Relaxed structures: amorphous La89Hf11 oxynitride with 34% N

A learned potential made each cell by melting and quenching, and DFT then relaxed it at 0 K.

A cell of the glass, with its volume free (Hf5La37N19O37), relaxed in r2SCAN+rVV10:
98
Lattice="12.1628 0 0 0 12.1628 0 0 0 12.1628" pbc="T T T"
La 8.65 4.175 0.098
La 3.056 0.581 0.153
Hf 12.154 2.758 0.5
N 9.518 8.98 0.456
La 2.139 5.71 0.584
La 10.8 11.212 0.737
O 8.515 0.037 0.914
O 5.107 0.547 1.491
O 7.544 2.726 1.621
O 0.053 7.058 1.606
O 4.78 9.421 1.566
N 11.34 1.322 1.718
La 7.338 10.295 1.702
N 0.903 3.975 1.9
O 9.369 5.612 1.952
O 2.25 11.633 1.965
La 5.356 7.126 2.119
La 1.575 9.136 2.115
O 3.067 6.701 2.456
La 9.863 8.058 2.505
O 7.408 8.157 2.766
O 11.674 9.655 2.791
O 5.379 4.793 2.923
La 9.132 1.083 2.976
La 5.563 2.377 2.978
La 11.603 5.294 3.133
O 9.247 10.833 3.106
La 4.219 11.05 3.29
La 1.051 1.238 3.384
La 7.867 4.686 3.446
O 3.283 2.269 3.559
La 2.896 4.533 3.649
N 2.762 9.369 4.238
O 6.452 10.819 4.154
N 7.227 2.15 4.65
N 9.9 4.612 4.804
O 1.145 5.776 4.783
La 10.877 10.573 4.814
O 7.437 6.27 5.031
N 0.734 11.886 5.007
La 7.288 8.704 5.084
O 10.162 0.746 5.152
O 4.157 0.116 5.309
La 2.971 7.418 5.309
O 1.013 2.632 5.599
N 9.571 8.26 5.586
O 3.882 4.519 5.708
La 6.351 0.266 6.049
Hf 9.287 6.073 6.073
La 3.325 2.153 6.174
La 9.102 2.647 6.227
N 5.338 7.74 6.243
La 2.308 10.747 6.249
La 5.825 5.431 6.617
La 0.335 4.638 6.797
La 12.114 0.9 6.876
N 8.143 4.707 7.38
N 2.849 8.621 7.412
N 10.794 6.201 7.487
O 11.814 10.693 7.466
N 5.069 1.675 7.722
Hf 4.79 8.794 7.844
O 10.907 2.882 7.914
N 2.306 0.545 8.021
O 8.153 1.161 8
La 10.533 8.565 7.971
N 5.324 10.807 8.054
N 1.713 4.918 8.709
O 8.358 9.196 8.831
Hf 4.146 0.215 8.899
La 6.676 2.975 8.901
O 5.006 4.722 8.893
La 9.776 5.095 9.211
La 2.105 7.148 9.189
La 7.468 11.14 9.188
O 0.279 8.61 9.447
O 4.82 7.638 9.515
La 3.007 3.41 9.735
La 0.824 10.846 9.742
La 10.161 1.734 9.868
O 9.991 7.188 10.154
O 4.748 1.403 10.543
Hf 5.434 5.886 10.537
O 3.165 11.207 10.54
O 11.115 12.004 10.536
N 7.387 5.408 10.625
O 8.047 2.324 10.709
La 8.033 8.06 10.97
N 6.628 10.508 11.283
N 10.758 3.531 11.368
La 4.555 9.392 11.422
O 3.959 4.846 11.468
O 2.134 7.58 11.526
O 1.63 2.253 11.565
La 11.671 7.947 11.595
La 6.722 0.937 12.015
O 5.727 7.323 12.049
O 0.459 10.035 12.028

A cell of the glass, with its volume free (Hf4La39N19O38), relaxed in r2SCAN+rVV10:
100
Lattice="12.2017 0 0 0 12.2017 0 0 0 12.2017" pbc="T T T"
O 10.184 0.57 0.1
La 6.746 4.256 0.209
La 10.427 3.474 0.396
N 5.943 0.071 0.625
O 4.309 9.491 0.601
La 1.622 4.23 0.694
O 11.013 8.184 0.693
La 4.037 7.262 0.809
O 1.717 6.591 1.082
O 0.178 2.396 1.244
O 0.314 10.661 1.233
O 2.496 0.596 1.257
O 4.824 3.198 1.311
O 6.909 7.703 1.374
O 8.011 2.35 1.546
La 9.352 6.82 1.572
La 6.884 10.088 1.654
La 2.611 10.533 1.977
N 9.265 10.523 2.136
O 10.16 4.794 2.34
La 5.877 1.324 2.563
O 6.844 4.947 2.578
La 9.605 0.531 2.711
La 11.29 9.499 2.893
N 1.987 4.15 3.051
O 4.02 6.813 3.137
La 1.739 1.733 3.345
La 4.384 4.335 3.351
La 1.236 6.317 3.497
O 1.403 8.917 3.526
La 8.568 3.744 3.612
La 6.647 7.031 3.71
O 6.138 9.35 3.747
O 9.153 7.969 3.907
N 7.51 0.287 3.962
O 2.994 11.553 4.02
O 11.535 11.496 4.241
N 3.918 2.179 4.36
N 9.888 1.866 4.822
La 7.935 10.081 4.924
O 5.297 5.5 5.286
O 11.8 6.135 5.477
La 1.612 10.316 5.484
N 8.679 5.033 5.556
O 2.287 5.936 5.553
La 3.94 7.425 5.6
La 4.595 0.271 5.687
Hf 11.317 0.525 5.838
N 0.602 2.012 5.801
Hf 8.157 1.043 5.91
La 10.982 3.748 6.033
O 6.94 7.947 6.006
La 2.643 3.392 6.148
La 9.628 7.118 6.075
O 6.934 11.581 6.593
N 6.92 2.369 6.766
La 6.843 4.665 6.819
O 9.413 9.319 6.902
N 1.606 8.391 7.038
O 3.3 10.846 7.006
Hf 0.846 6.534 7.06
O 0.245 11.385 7.065
N 9.666 0.315 7.165
N 3.632 1.795 7.449
N 4.491 7.21 7.935
Hf 6.419 7.766 7.911
O 1.913 5.149 8.113
O 11.376 7.006 8.192
N 10.841 3.551 8.309
La 11.54 9.545 8.269
La 8.225 10.758 8.423
La 2.107 0.335 8.457
La 5.69 1.557 8.682
N 7.559 6.325 8.732
La 2.973 8.989 8.858
La 10.336 1.372 9.24
O 6.372 9.243 9.228
La 0.748 3.66 9.528
La 9.635 5.178 9.627
La 3.961 5.499 9.652
O 10.196 10.829 9.725
O 7.038 12.199 9.801
N 0.405 1.354 9.973
O 0.872 9.25 9.966
N 3.864 0.032 10.09
O 2.872 7.214 10.631
O 9.056 2.978 10.732
O 5.948 2.652 10.761
O 2.839 3.766 10.915
La 5.346 10.757 10.934
La 7.204 7.528 11.111
N 11.945 4.917 11.343
La 0.51 7.32 11.386
O 5.379 6.013 11.521
La 7.835 1.062 11.672
O 7.898 9.782 11.676
La 3.946 1.742 11.781
N 8.628 5.823 11.799
La 10.116 10.294 12.006
La 0.432 0.477 12.158

A cell of the glass, with its volume free (Hf5La38N20O37), relaxed in r2SCAN+rVV10:
100
Lattice="12.187 0 0 0 12.187 0 0 0 12.187" pbc="T T T"
Hf 11.887 2.62 0.037
La 1.626 11.496 0.021
N 3.581 10.032 0.46
N 3.838 5.412 0.631
N 10.693 4.128 0.703
La 8.701 7.774 0.725
O 7.532 12.168 0.774
O 1.353 7.47 0.944
O 7.566 3.427 1.033
N 0.937 1.528 1.191
O 4.539 1.81 1.215
La 6.009 5.341 1.627
O 10.331 10.801 1.777
O 10.659 7.239 1.909
N 6.561 9.352 2.08
La 0.054 8.924 2.377
La 9.378 4.102 2.513
O 1.127 11 2.485
La 2.745 6.058 2.555
La 3.906 9.388 2.667
O 7.901 6.525 2.838
La 2.843 0.775 2.858
La 11.612 0.46 3.021
La 6.238 1.991 2.955
La 8.26 10.832 2.977
N 4.844 6.979 3.12
Hf 6.611 8.045 3.577
O 2.023 8.141 3.702
N 9.858 2.253 3.872
O 6 3.986 3.885
O 11.394 5.164 4.206
O 3.422 11.055 4.249
O 1.052 1.46 4.294
N 7.208 0.283 4.351
N 4.361 1.512 4.405
La 9.722 6.892 4.354
O 10.044 11.576 4.722
O 2.867 5.204 4.831
O 11.6 8.417 4.789
N 8.365 8.762 4.792
Hf 8.932 0.978 5.141
N 5.556 8.899 5.236
La 0.921 6.408 5.29
La 1.963 9.795 5.53
La 5.244 11.828 5.623
La 4.278 3.402 5.656
La 10.934 3.533 5.781
La 4.56 6.775 5.784
O 9.302 5.143 6.32
La 1.59 0.997 6.392
La 10.631 9.876 6.386
Hf 7.206 8.883 6.544
N 0.365 11.172 6.675
N 2.729 7.903 6.857
N 9.048 1.862 6.973
O 5.377 4.782 7.259
O 5.816 1.428 7.37
O 0.02 2.35 7.397
O 6.591 10.564 7.408
O 3.29 11.279 7.425
La 7.526 3.712 7.523
N 0.384 5.748 7.457
O 2.87 2.715 7.58
O 6.032 7.653 7.696
O 8.833 8.446 7.905
La 10.315 6.202 8.285
N 11.936 8.566 8.286
La 4.391 9.346 8.339
Hf 1.508 7.369 8.407
La 7.515 0.176 8.556
La 1.199 3.995 8.807
La 10.501 1.674 8.896
La 1.026 10.756 8.92
La 4.03 1.193 9.011
O 7.828 5.338 9.122
O 9.744 11.579 9.208
O 10.653 4.068 9.321
La 4.766 5.175 9.485
N 2.556 6.007 9.646
O 2.402 8.953 9.575
O 8.008 2.316 9.845
La 7.346 7.585 9.796
La 10.365 9.191 9.932
O 2.019 0.401 10.104
O 5.843 12.182 10.241
N 4.652 3.058 10.436
O 5.237 8.457 10.414
N 10.083 6.877 10.856
La 8.838 4.395 11.034
O 0.915 3.804 11.222
O 11.991 10.471 11.18
O 10.659 1.42 11.275
N 8.228 9.487 11.294
La 3.18 7.788 11.529
La 6.442 1.833 11.67
O 7.285 6.184 11.91
La 9.585 11.608 11.885
La 5.997 10.367 11.973
La 11.891 6.066 12.11
La 3.108 3.281 12.165

A cell of the glass, with its volume free (Hf5La37N19O37), relaxed in r2SCAN+rVV10:
98
Lattice="12.1214 0 0 0 12.1214 0 0 0 12.1214" pbc="T T T"
O 6.919 0.628 0.015
O 3.717 1.761 0.238
La 6.652 8.112 0.225
N 10.715 4.239 0.289
La 3.21 4.704 0.309
La 12.1 6.674 0.288
La 9.969 9.606 0.356
Hf 8.71 5.276 0.497
O 6.666 5.753 0.533
Hf 0.249 2.997 0.601
La 9.313 1.617 0.677
O 5.114 9.837 0.817
O 2.164 9.593 0.958
La 1.091 11.619 1.217
N 9.348 7.077 1.325
O 8.008 3.444 1.373
O 4.987 3.675 1.788
O 8.134 9.931 1.817
La 6.447 11.502 1.943
O 11.388 1.618 1.967
N 1.543 3.722 2.009
O 3.55 6.198 2.113
O 11.391 10.366 2.178
La 3.731 8.506 2.33
O 0.297 6.753 2.566
O 8.355 0.813 2.678
O 6.116 7.872 2.752
La 5.787 5.557 2.925
O 2.126 0.526 3.025
La 3.861 2.282 3.171
La 10.416 5.525 3.431
La 8.288 8.281 3.418
La 10.09 11.666 3.707
La 1.996 5.446 3.757
La 0.527 2.255 3.898
La 7.426 2.682 3.859
La 0.312 8.752 3.868
N 5.463 0.419 3.96
O 8.08 5.123 4.084
N 2.655 9.329 4.201
O 5.464 3.668 4.502
La 3.229 11.461 4.749
O 4.092 6.315 4.85
O 8.432 10.317 4.921
O 2.633 3.296 5.01
N 11.589 4.192 5.009
N 10.126 7.4 4.959
N 11.134 0.963 5.176
O 11.589 10.378 5.332
O 1.243 7.135 5.377
La 6.693 11.687 5.823
O 7.883 1.765 5.999
La 3.196 8.112 6.157
La 4.444 4.704 6.373
La 10.202 2.655 6.477
La 8.256 5.893 6.462
N 2.014 0.255 6.558
La 9.908 9.215 6.58
O 4.728 10.242 6.601
Hf 0.032 11.965 6.651
La 11.98 5.882 6.753
La 1.77 2.636 7.331
O 6.547 4.564 7.497
O 2.116 5.075 7.596
N 9.944 4.87 7.719
O 4.671 6.836 7.672
N 8.099 7.951 7.704
N 11.812 1.66 7.901
O 11.377 7.825 8.043
O 6.222 0.35 8.068
La 7.113 2.427 8.196
N 11.515 10.73 8.283
La 3.824 11.784 8.392
La 5.93 8.711 8.454
O 2.26 8.678 8.835
O 3.146 1.837 8.971
Hf 0.275 9.099 9.133
La 3.015 6.376 9.406
La 9.44 7.494 9.621
N 8.854 1.925 9.731
La 11.117 0.406 9.846
La 6.293 5.631 9.838
O 5.302 10.544 9.818
La 10.226 3.86 9.857
La 7.447 11.545 10.295
N 4.809 4.153 10.5
N 5.057 7.631 10.493
O 2.611 11.68 10.497
N 8.656 5.477 10.603
O 8.088 9.203 10.729
Hf 2.434 1.618 10.873
N 11.472 8.541 10.851
La 3.512 9.565 11.137
O 1.551 3.534 11.162
O 2.003 6.562 11.454
O 9.584 11.683 11.537
N 0.484 1.148 11.602
La 5.932 2.805 12.047

A cell of the glass, with its volume free (Hf4La39N19O38), relaxed in r2SCAN+rVV10:
100
Lattice="12.2174 0 0 0 12.2174 0 0 0 12.2174" pbc="T T T"
La 9.296 8.557 0.032
Hf 6.422 10.858 0.041
O 11.657 7.826 0.166
N 6.703 8.71 0.258
La 0.56 0.8 0.384
N 10.393 1.095 0.44
La 0.023 5.338 0.474
La 6.961 5.831 0.476
N 7.61 3.336 0.554
O 8.456 10.794 0.585
La 3.557 4.354 0.789
La 4.175 8.185 0.897
O 4.561 10.519 0.939
Hf 9.62 2.924 0.968
O 6.105 0.437 1.126
O 1.861 11.523 1.586
O 5.013 5.924 1.762
La 0.686 9.421 1.845
O 10.558 4.234 2.243
O 1.667 4.828 2.233
O 4.211 2.614 2.346
O 9.765 8.932 2.33
La 3.874 0.148 2.378
N 7.881 6.714 2.429
La 9.57 11.825 2.354
La 6.633 2.276 2.515
O 8.94 1.885 2.748
O 2.664 8.505 2.798
La 7.373 8.975 2.818
La 10.123 6.55 2.906
O 11.67 11.08 3.266
O 12.067 7.921 3.582
La 1.697 6.544 3.93
La 6.107 5.818 4.043
O 4.961 11.253 4.075
La 2.762 3.356 4.166
N 8.582 10.71 4.26
O 2.546 1.084 4.373
O 7.117 3.539 4.377
O 3.799 5.478 4.396
La 9.653 3.344 4.463
La 3.738 9.406 4.698
N 5.924 8.211 4.781
La 10.575 9.504 4.807
O 9.598 5.629 4.867
La 0.491 0.038 5.004
O 11.356 1.926 5.389
O 1.152 4.785 5.512
La 6.764 11.008 5.627
O 2.295 7.664 6.082
O 2.316 10.874 6.067
O 4.05 3.127 6.233
O 10.416 7.869 6.62
La 3.449 0.781 6.655
O 5.853 0.794 6.734
La 6.546 3.074 6.663
O 8.975 3.234 6.726
N 6.28 5.68 6.693
N 11.219 11.183 6.671
La 3.481 5.506 6.777
Hf 5.933 7.779 6.878
La 9.624 0.747 7.032
La 8.87 6.047 6.958
O 5.159 9.847 7.036
La 0.068 3.43 7.103
La 0.221 6.838 7.424
N 1.459 1.721 7.78
O 7.623 8.134 7.851
La 2.928 9.376 7.906
N 8.146 11.284 7.857
O 10.738 5.2 8.161
La 9.671 9.509 8.152
N 4.474 7.386 8.366
N 1.883 5.127 8.46
La 0.497 11.969 8.587
La 6.121 11.735 8.763
O 3.167 11.538 8.863
O 10.709 1.036 9.004
N 0.802 8.469 9.019
N 7.039 3.086 9.231
La 5.782 5.101 9.365
La 9.229 4.108 9.761
La 2.368 3.11 9.856
La 6.28 8.174 10.121
La 2.569 6.742 10.193
N 7.75 5.984 10.289
N 10.242 9.638 10.453
O 5.335 10.316 10.546
O 4.506 3.637 10.825
Hf 0.145 9.168 10.814
La 9.648 11.995 10.802
O 7.209 12.19 10.8
N 0.442 11.233 11.048
La 6.256 2.117 11.223
O 4.781 6.654 11.244
La 2.997 11.103 11.266
O 2.523 1.344 11.545
N 1.787 4.803 11.486
O 10.53 4.021 11.693
N 2.153 8.802 11.785

A cell of the glass, with its volume free (Hf5La37N19O37), relaxed in r2SCAN+rVV10:
98
Lattice="12.0537 0 0 0 12.0537 0 0 0 12.0537" pbc="T T T"
La 6.938 11.171 0.138
N 0.202 7.443 0.348
La 0.411 0.04 0.673
La 3.035 2.534 0.671
O 0.668 3.136 0.683
O 4.787 0.552 0.786
La 11.342 5.226 0.822
Hf 4.547 8.473 0.84
La 9.6 2.225 0.943
N 8.507 9.407 0.917
N 6.266 7.157 1.126
O 3.039 9.88 1.137
La 4.604 5.352 1.306
O 6.282 3.717 1.513
O 9.283 4.56 1.454
N 11.438 10.238 1.643
O 2.014 0.736 2.183
La 1.077 8.653 2.172
O 11.069 1.216 2.549
O 3.446 7.352 2.517
Hf 7.214 8.407 2.468
O 5.641 9.641 2.47
Hf 9.55 10.59 2.48
N 8.321 0.177 2.599
La 6.576 1.701 2.693
La 3.845 11.49 2.769
N 3.215 4.016 2.874
O 11.978 4.876 3.141
La 7.816 5.021 3.109
La 0.868 2.666 3.326
N 8.609 9.294 3.729
La 1.949 5.812 3.772
N 8.286 2.851 3.959
O 6.458 7.305 4.078
Hf 9.649 1.325 4.207
O 5.441 0.343 4.253
La 0.588 11.315 4.273
N 12.052 8.568 4.352
O 2.781 10.116 4.455
O 10.321 11.32 4.454
N 9.249 6.366 4.589
La 4.436 8.326 4.657
Hf 10.016 8.247 4.772
La 7.201 10.885 4.973
O 2.31 1.179 5.062
N 11.165 2.328 5.15
La 4.046 3.438 5.385
La 10.713 4.812 5.447
O 1.649 4.116 5.492
O 6.195 4.483 5.457
O 2.828 6.956 5.654
O 8.468 0.662 5.964
La 7.337 6.551 6.288
N 5.44 9.955 6.259
La 3.848 11.787 6.342
La 1.211 8.598 6.358
La 7.369 2.758 6.583
N 9.402 8.978 6.573
N 0.523 11.055 6.582
La 0.673 1.815 6.736
O 4.955 1.827 6.854
O 11.755 6.5 6.891
La 10.164 11.223 6.89
O 8.782 4.783 7.079
La 1.818 5.351 7.537
O 4.035 4.422 7.753
La 10.456 7.985 8.384
O 11.22 1.02 8.507
N 1.475 3.183 8.501
N 6.607 7.362 8.591
La 5.952 9.6 8.636
O 0.628 8.72 8.716
O 3.372 11.588 8.724
La 3.6 2.393 8.974
O 7.823 2.699 9.016
O 2.846 6.855 8.964
La 0.643 11.135 9.046
O 10.453 10.276 9.296
La 8.928 4.798 9.429
La 4.805 5.833 9.481
La 9.009 0.624 9.774
O 7.459 10.928 9.847
La 0.137 2.562 10.321
O 9.584 7.141 10.437
O 7.038 5.251 10.67
La 1.866 7.953 10.683
N 4.239 3.624 10.94
O 10.431 3.911 10.913
O 2.081 1.161 10.978
La 7.385 7.567 11.089
O 1.231 10.284 11.122
La 3.513 11.254 11.113
La 6.516 3.061 11.248
N 5.193 9.501 11.22
O 10.796 0.847 11.395
La 10.645 9.105 11.658
N 7.897 1.234 11.752
O 3.769 6.952 11.754
